Relaxed structures: P-4m2 InGaP2(001) [zincblende (100)] on P4/nmm BiOF(001)

4 cells of InGaP2(001) on 5 of BiOF(001), with [010] along [120]; the film is strained by +4.6% and +4.6% in the plane and −4.8% along its normal. The learned potential PET-MAD placed the film on the substrate, for up to three pairs of terminations. DFT then relaxed up to 6 Å on each side of the interface, with the rest of the substrate held and the rest of the film rigid, and the same atoms of each slab alone.

The interface (30 Bi, 30 F, 16 Ga, 16 In, 30 O and 32 P atoms), relaxed in r2SCAN+rVV10:
154
Lattice="3.7289 7.4578 0 -7.4578 3.7289 0 0 0 51.84" pbc="T T F"
F -5.457 3.902 6.646
F -1.728 3.902 6.646
F -5.457 7.631 6.646
F -1.728 7.631 6.646
F 2.001 7.631 6.646
Bi -0.102 1.746 7.47
Bi -3.831 5.475 7.47
Bi -0.102 5.475 7.47
Bi -3.831 9.204 7.47
Bi -0.102 9.204 7.47
O -1.885 1.847 8.778
O -3.744 3.707 8.777
O -0.016 3.707 8.777
O -5.613 5.576 8.778
O -1.885 5.576 8.778
O 1.844 5.576 8.778
O -3.744 7.436 8.777
O -0.016 7.436 8.777
O 3.713 7.435 8.777
O -1.885 9.305 8.778
Bi -5.639 3.669 10.066
Bi -1.91 3.669 10.066
Bi 1.819 3.669 10.066
Bi -1.91 7.398 10.066
Bi 1.819 7.398 10.066
F -3.68 1.938 10.939
F 0.049 1.938 10.939
F -3.68 5.666 10.939
F 0.049 5.666 10.939
F -3.68 9.395 10.939
F -5.593 3.729 12.819
F -1.864 3.729 12.819
F 1.864 3.729 12.819
F -1.864 7.458 12.819
F 1.864 7.458 12.819
Bi -3.729 1.864 13.669
Bi 0 1.864 13.669
Bi -3.729 5.593 13.669
Bi 0 5.593 13.669
Bi -3.729 9.322 13.669
O 0 0 14.966
O -1.864 1.864 14.966
O -3.729 3.729 14.966
O 0 3.729 14.966
O -5.593 5.593 14.966
O -1.864 5.593 14.966
O 1.864 5.593 14.966
O -3.729 7.458 14.966
O 0 7.458 14.966
O -1.864 9.322 14.966
Bi -5.593 3.729 16.264
Bi -1.864 3.729 16.264
Bi 1.864 3.729 16.264
Bi -1.864 7.458 16.264
Bi 1.864 7.458 16.264
F -3.729 1.864 17.114
F 0 1.864 17.114
F -3.729 5.593 17.114
F 0 5.593 17.114
F -3.729 9.322 17.114
F -5.815 3.644 18.973
F 1.865 3.823 19.032
F -1.739 3.918 18.98
F 2.006 7.286 19.012
F -1.889 7.477 19.026
Bi 0.066 1.839 19.825
Bi -0.058 9.3 19.84
Bi -0.014 5.549 19.874
Bi -3.642 5.687 19.896
Bi -3.794 9.342 19.886
O -1.866 1.802 21.011
O -3.732 3.759 20.988
O 0.01 3.71 21.133
O -5.565 5.623 21.147
O -1.882 9.338 21.119
O 0.007 0.012 21.185
O -1.838 5.638 21.198
O 0.017 7.449 21.168
O 1.848 5.587 21.328
O -3.732 7.466 21.33
Bi -5.515 3.71 22.401
Bi 1.875 7.57 22.424
Bi -1.877 3.595 22.461
Bi 1.763 3.696 22.506
Bi -1.813 7.496 22.492
F -3.777 1.949 23.029
F -0.257 1.938 23.083
F -3.34 9.72 23.433
F -0.211 4.976 23.574
F -2.902 5.618 23.782
Ga -1.526 5.187 25.259
Ga -3.469 10.256 25.45
P -6.167 4.795 25.623
P -2.355 3.102 25.659
P -0.543 7.134 25.793
P -4.575 8.375 25.852
In -0.549 2.12 27.194
In -4.28 3.938 27.191
In 1.17 5.909 27.329
In -2.511 7.72 27.347
P -3.428 5.81 28.747
P 2.206 7.757 28.742
P 0.315 3.973 28.751
P -1.527 9.605 28.755
Ga -1.54 4.924 29.997
Ga -5.269 6.788 29.997
Ga 0.325 8.653 29.997
Ga -3.404 10.517 29.997
P -2.475 3.062 31.243
P -6.204 4.926 31.243
P -0.61 6.791 31.243
P -4.339 8.655 31.243
In -0.611 2.128 32.715
In -4.34 3.993 32.715
In 1.253 5.857 32.715
In -2.476 7.721 32.715
P 0.324 3.991 34.186
P -3.404 5.856 34.186
P 2.189 7.72 34.186
P -1.54 9.585 34.186
Ga -1.54 4.924 35.433
Ga -5.269 6.788 35.433
Ga 0.325 8.653 35.433
Ga -3.404 10.517 35.433
P -2.475 3.062 36.679
P -6.204 4.926 36.679
P -0.61 6.791 36.679
P -4.339 8.655 36.679
In -0.611 2.128 38.152
In -4.34 3.993 38.152
In 1.253 5.857 38.152
In -2.476 7.721 38.152
P 0.324 3.991 39.623
P -3.404 5.856 39.623
P 2.189 7.72 39.623
P -1.54 9.585 39.623
Ga -1.54 4.924 40.87
Ga -5.269 6.788 40.87
Ga 0.325 8.653 40.87
Ga -3.404 10.517 40.87
P -2.47 3.072 42.109
P -6.209 4.919 42.109
P -0.615 6.783 42.109
P -4.334 8.665 42.109
In -0.61 2.132 43.592
In -4.337 3.996 43.591
In 1.256 5.861 43.591
In -2.474 7.726 43.592
P 0.229 4.046 45.156
P -3.304 5.811 45.155
Ga -5.269 6.788 45.206
P 2.289 7.676 45.155
Ga 0.325 8.653 45.206
P -1.635 9.639 45.156

The strained slab of P-4m2 InGaP2(001) [zincblende (100)] alone (16 Ga, 16 In and 32 P atoms), relaxed in r2SCAN+rVV10:
64
Lattice="3.7289 7.4578 0 -7.4578 3.7289 0 0 0 33.6" pbc="T T F"
Ga -1.532 4.927 7.028
Ga -3.397 10.521 7.029
P -2.52 2.967 7.074
P -6.151 5.028 7.076
P -0.557 6.892 7.075
P -4.384 8.561 7.075
In -0.608 2.131 8.641
In -4.336 3.996 8.64
In 1.258 5.86 8.641
In -2.472 7.724 8.642
P 0.337 3.989 10.122
P -3.41 5.861 10.123
P 2.184 7.726 10.123
P -1.528 9.582 10.123
Ga -1.535 4.927 11.363
Ga -5.264 6.791 11.363
Ga 0.329 8.656 11.363
Ga -3.4 10.52 11.363
P -2.47 3.065 12.609
P -6.199 4.929 12.609
P -0.606 6.794 12.609
P -4.335 8.658 12.609
In -0.607 2.131 14.082
In -4.336 3.996 14.082
In 1.258 5.86 14.082
In -2.471 7.724 14.082
P 0.329 3.994 15.553
P -3.4 5.859 15.553
P 2.193 7.723 15.553
P -1.536 9.588 15.553
Ga -1.535 4.927 16.8
Ga -5.264 6.791 16.8
Ga 0.329 8.656 16.8
Ga -3.4 10.52 16.8
P -2.47 3.065 18.046
P -6.199 4.929 18.046
P -0.606 6.794 18.046
P -4.335 8.658 18.046
In -0.607 2.131 19.519
In -4.336 3.996 19.519
In 1.258 5.86 19.519
In -2.471 7.724 19.519
P 0.329 3.994 20.99
P -3.4 5.859 20.99
P 2.193 7.723 20.99
P -1.536 9.588 20.99
Ga -1.535 4.927 22.237
Ga -5.264 6.791 22.237
Ga 0.329 8.656 22.237
Ga -3.4 10.52 22.237
P -2.466 3.075 23.475
P -6.204 4.922 23.476
P -0.611 6.786 23.476
P -4.33 8.668 23.475
In -0.605 2.135 24.959
In -4.333 3.999 24.957
In 1.26 5.864 24.957
In -2.47 7.729 24.959
P 0.234 4.049 26.522
P -3.3 5.814 26.521
P 2.294 7.679 26.521
P -1.631 9.642 26.522
Ga -5.264 6.791 26.572
Ga 0.329 8.656 26.572

The interface (30 Bi, 30 F, 16 Ga, 16 In, 30 O and 32 P atoms), relaxed in r2SCAN+rVV10:
154
Lattice="3.7289 7.4578 0 -7.4578 3.7289 0 0 0 51.84" pbc="T T F"
F -5.457 3.902 6.66
F -1.728 3.902 6.66
F -5.457 7.631 6.66
F -1.728 7.631 6.66
F 2.001 7.631 6.66
Bi -0.102 1.746 7.484
Bi -3.831 5.475 7.484
Bi -0.102 5.475 7.484
Bi -3.831 9.204 7.484
Bi -0.102 9.204 7.484
O -1.885 1.847 8.792
O -3.744 3.707 8.791
O -0.016 3.707 8.791
O -5.613 5.576 8.792
O -1.885 5.576 8.792
O 1.844 5.576 8.792
O -3.744 7.436 8.791
O -0.016 7.436 8.791
O 3.713 7.435 8.791
O -1.885 9.305 8.792
Bi -5.639 3.669 10.079
Bi -1.91 3.669 10.079
Bi 1.819 3.669 10.079
Bi -1.91 7.398 10.079
Bi 1.819 7.398 10.079
F -3.68 1.938 10.953
F 0.049 1.938 10.953
F -3.68 5.666 10.953
F 0.049 5.666 10.953
F -3.68 9.395 10.953
F -5.593 3.729 12.833
F -1.864 3.729 12.833
F 1.864 3.729 12.833
F -1.864 7.458 12.833
F 1.864 7.458 12.833
Bi -3.729 1.864 13.683
Bi 0 1.864 13.683
Bi -3.729 5.593 13.683
Bi 0 5.593 13.683
Bi -3.729 9.322 13.683
O 0 0 14.98
O -1.864 1.864 14.98
O -3.729 3.729 14.98
O 0 3.729 14.98
O -5.593 5.593 14.98
O -1.864 5.593 14.98
O 1.864 5.593 14.98
O -3.729 7.458 14.98
O 0 7.458 14.98
O -1.864 9.322 14.98
Bi -5.593 3.729 16.277
Bi -1.864 3.729 16.277
Bi 1.864 3.729 16.277
Bi -1.864 7.458 16.277
Bi 1.864 7.458 16.277
F -3.729 1.864 17.127
F 0 1.864 17.127
F -3.729 5.593 17.127
F 0 5.593 17.127
F -3.729 9.322 17.127
F -1.831 3.733 19.032
F -5.727 3.866 19.021
F -1.975 7.305 18.983
F 2.062 7.466 18.994
F -5.595 7.404 19.051
Bi -3.664 1.883 19.836
Bi -3.792 9.356 19.848
Bi 0.08 1.848 19.908
Bi -0.045 5.505 19.903
Bi -3.703 5.641 19.877
O 0.019 7.436 21.014
O -1.845 9.366 21.017
O -1.85 1.844 21.123
O -3.73 3.739 21.14
O -1.874 5.56 21.167
O 1.852 5.563 21.197
O -3.725 7.478 21.162
O 3.726 7.45 21.217
O 0.018 3.708 21.317
O -5.566 5.599 21.318
Bi -5.564 3.599 22.419
Bi -1.841 7.545 22.433
Bi 1.787 7.502 22.424
Bi -1.885 3.696 22.499
Bi -5.491 7.473 22.535
F 0.018 9.293 23.023
F -3.384 9.251 23.139
F -0.484 1.612 23.448
F -3.456 6.086 23.509
F -0.511 5.512 23.578
In -1.913 5.952 25.396
In -0.093 0.624 25.579
P 2.554 5.922 25.84
P -2.955 3.847 25.943
P -0.961 8.145 25.858
P 1.122 2.657 25.969
Ga 0.82 7.026 27.196
Ga -2.891 8.861 27.182
Ga -0.971 3.284 27.268
Ga -4.671 5.116 27.262
P -1.918 1.395 28.506
P -5.671 3.26 28.494
P -0.06 5.157 28.512
P -3.772 7.008 28.508
In -0.059 0.476 29.984
In -3.788 2.34 29.984
In 1.806 4.205 29.984
In -1.923 6.069 29.984
P 0.877 2.339 31.454
P -2.852 4.204 31.454
P 2.741 6.068 31.454
P -0.988 7.933 31.454
Ga -0.987 3.272 32.702
Ga -4.716 5.136 32.702
Ga 0.877 7 32.702
Ga -2.852 8.865 32.702
P -1.922 1.41 33.948
P -5.651 3.274 33.948
P -0.058 5.139 33.948
P -3.787 7.003 33.948
In -0.059 0.476 35.42
In -3.788 2.34 35.42
In 1.806 4.205 35.42
In -1.923 6.069 35.42
P 0.877 2.339 36.891
P -2.852 4.204 36.891
P 2.741 6.068 36.891
P -0.988 7.933 36.891
Ga -0.987 3.272 38.139
Ga -4.716 5.136 38.139
Ga 0.877 7 38.139
Ga -2.852 8.865 38.139
P -1.922 1.41 39.385
P -5.651 3.274 39.385
P -0.058 5.139 39.385
P -3.787 7.003 39.385
In -0.059 0.476 40.857
In -3.788 2.34 40.857
In 1.806 4.205 40.857
In -1.923 6.069 40.857
P 0.88 2.347 42.329
P -2.856 4.196 42.328
P 2.737 6.061 42.328
P -0.984 7.94 42.329
Ga -0.988 3.278 43.604
Ga -4.714 5.138 43.602
Ga 0.879 7.002 43.602
Ga -2.852 8.871 43.604
P -1.656 1.284 44.939
P -5.907 3.408 44.941
P -0.313 5.272 44.941
P -3.521 6.878 44.939
In -3.786 2.336 45.196
In 1.807 4.201 45.196

The strained slab of P-4m2 InGaP2(001) [zincblende (100)] alone (16 Ga, 16 In and 32 P atoms), relaxed in r2SCAN+rVV10:
64
Lattice="3.7289 7.4578 0 -7.4578 3.7289 0 0 0 33.6" pbc="T T F"
In -0.048 0.46 6.971
In -1.912 6.053 6.975
P 1.016 2.588 7.255
P -2.977 3.925 7.26
P 2.617 5.789 7.256
P -0.848 8.181 7.26
Ga -0.98 3.256 8.601
Ga -4.711 5.121 8.601
Ga 0.885 6.985 8.6
Ga -2.846 8.85 8.6
P -1.911 1.39 9.885
P -5.646 3.258 9.885
P -0.052 5.122 9.885
P -3.775 6.984 9.885
In -0.05 0.458 11.363
In -3.779 2.322 11.363
In 1.814 4.187 11.363
In -1.915 6.051 11.363
P 0.885 2.321 12.833
P -2.844 4.186 12.833
P 2.75 6.05 12.833
P -0.979 7.915 12.833
Ga -0.979 3.253 14.081
Ga -4.707 5.118 14.081
Ga 0.886 6.982 14.081
Ga -2.843 8.847 14.081
P -1.913 1.392 15.327
P -5.642 3.256 15.327
P -0.049 5.12 15.327
P -3.778 6.985 15.327
In -0.05 0.458 16.799
In -3.779 2.322 16.799
In 1.814 4.187 16.799
In -1.915 6.051 16.799
P 0.885 2.321 18.27
P -2.844 4.186 18.27
P 2.75 6.05 18.27
P -0.979 7.915 18.27
Ga -0.979 3.253 19.518
Ga -4.707 5.118 19.518
Ga 0.886 6.982 19.518
Ga -2.843 8.847 19.518
P -1.913 1.392 20.764
P -5.642 3.256 20.764
P -0.049 5.12 20.764
P -3.778 6.985 20.764
In -0.05 0.458 22.236
In -3.779 2.322 22.236
In 1.814 4.187 22.236
In -1.915 6.051 22.236
P 0.889 2.329 23.708
P -2.848 4.178 23.707
P 2.746 6.043 23.707
P -0.975 7.922 23.708
Ga -0.979 3.26 24.983
Ga -4.705 5.12 24.981
Ga 0.888 6.984 24.981
Ga -2.844 8.853 24.983
P -1.648 1.266 26.318
P -5.898 3.39 26.32
P -0.305 5.254 26.32
P -3.512 6.86 26.318
In -3.777 2.318 26.575
In 1.816 4.183 26.575
